Relaxed crystal structures

Bi3Se4 (R-3m), relaxed in vdW-DF3-opt2:
{"group": "R-3m", "cell": {"a": 4.344, "c": 37.106}, "sites": [["Bi", "3a", 0, 0, 0], ["Bi", "6c", 0, 0, 0.4296], ["Se", "6c", 0, 0, 0.1344], ["Se", "6c", 0, 0, 0.2895]]}

Na4Bi3 (I4/mmm), relaxed in vdW-DF3-opt2:
{"group": "I4/mmm", "cell": {"a": 3.452, "c": 34.41}, "sites": [["Bi", "2a", 0, 0, 0], ["Bi", "4e", 0, 0, 0.1392], ["Na", "4e", 0, 0, 0.4308], ["Na", "4e", 0, 0, 0.2945]]}

Na4Bi3 (Immm), relaxed in vdW-DF3-opt2:
{"group": "Immm", "cell": {"a": 3.492, "b": 4.876, "c": 23.215}, "sites": [["Na", "4i", 0, 0, 0.2902], ["Na", "4i", 0, 0, 0.4285], ["Bi", "2a", 0, 0, 0], ["Bi", "4i", 0, 0, 0.1458]]}

Li4Bi3 (Immm), relaxed in vdW-DF3-opt2:
{"group": "Immm", "cell": {"a": 3.366, "b": 4.286, "c": 21.803}, "sites": [["Li", "4i", 0, 0, 0.289], ["Li", "4i", 0, 0, 0.4255], ["Bi", "2a", 0, 0, 0], ["Bi", "4i", 0, 0, 0.1528]]}

Li4Bi3 (Immm), relaxed in LDA:
{"group": "Immm", "cell": {"a": 3.323, "b": 4.214, "c": 21.256}, "sites": [["Li", "4i", 0, 0, 0.2893], ["Li", "4i", 0, 0, 0.4258], ["Bi", "2a", 0, 0, 0], ["Bi", "4i", 0, 0, 0.1527]]}

Ag4Bi3 (Immm), relaxed in vdW-DF3-opt2:
{"group": "Immm", "cell": {"a": 3.369, "b": 4.093, "c": 23.328}, "sites": [["Ag", "4i", 0, 0, 0.2782], ["Ag", "4i", 0, 0, 0.4264], ["Bi", "2a", 0, 0, 0], ["Bi", "4i", 0, 0, 0.1481]]}

Li4Bi3 (P4/mmm), relaxed in vdW-DF3-opt2:
{"group": "P4/mmm", "cell": {"a": 4.829, "c": 7.089}, "sites": [["Bi", "1a", 0, 0, 0], ["Bi", "1c", 0.5, 0.5, 0], ["Bi", "1b", 0, 0, 0.5], ["Li", "4i", 0, 0.5, 0.2871]]}

Li4Bi3 (I4/mmm), relaxed in vdW-DF3-opt2:
{"group": "I4/mmm", "cell": {"a": 4.978, "c": 13.488}, "sites": [["Bi", "2a", 0, 0, 0], ["Bi", "4e", 0, 0, 0.2494], ["Li", "8g", 0, 0.5, 0.1126]]}

Li4Bi3 (Pmmm), relaxed in vdW-DF3-opt2:
{"group": "Pmmm", "cell": {"a": 3.319, "b": 4.245, "c": 22.275}, "sites": [["Bi", "1a", 0, 0, 0], ["Bi", "2q", 0, 0, 0.1501], ["Bi", "2q", 0, 0, 0.3059], ["Bi", "1h", 0.5, 0.5, 0.5], ["Li", "2q", 0, 0, 0.4377], ["Li", "2t", 0.5, 0.5, 0.0751], ["Li", "2t", 0.5, 0.5, 0.2279], ["Li", "2t", 0.5, 0.5, 0.367]]}

Na4Bi3 (Pmmm), relaxed in vdW-DF3-opt2:
{"group": "Pmmm", "cell": {"a": 3.449, "b": 4.861, "c": 23.516}, "sites": [["Bi", "1a", 0, 0, 0], ["Bi", "2q", 0, 0, 0.1442], ["Bi", "2q", 0, 0, 0.292], ["Bi", "1h", 0.5, 0.5, 0.5], ["Na", "2q", 0, 0, 0.434], ["Na", "2t", 0.5, 0.5, 0.0721], ["Na", "2t", 0.5, 0.5, 0.2169], ["Na", "2t", 0.5, 0.5, 0.3568]]}
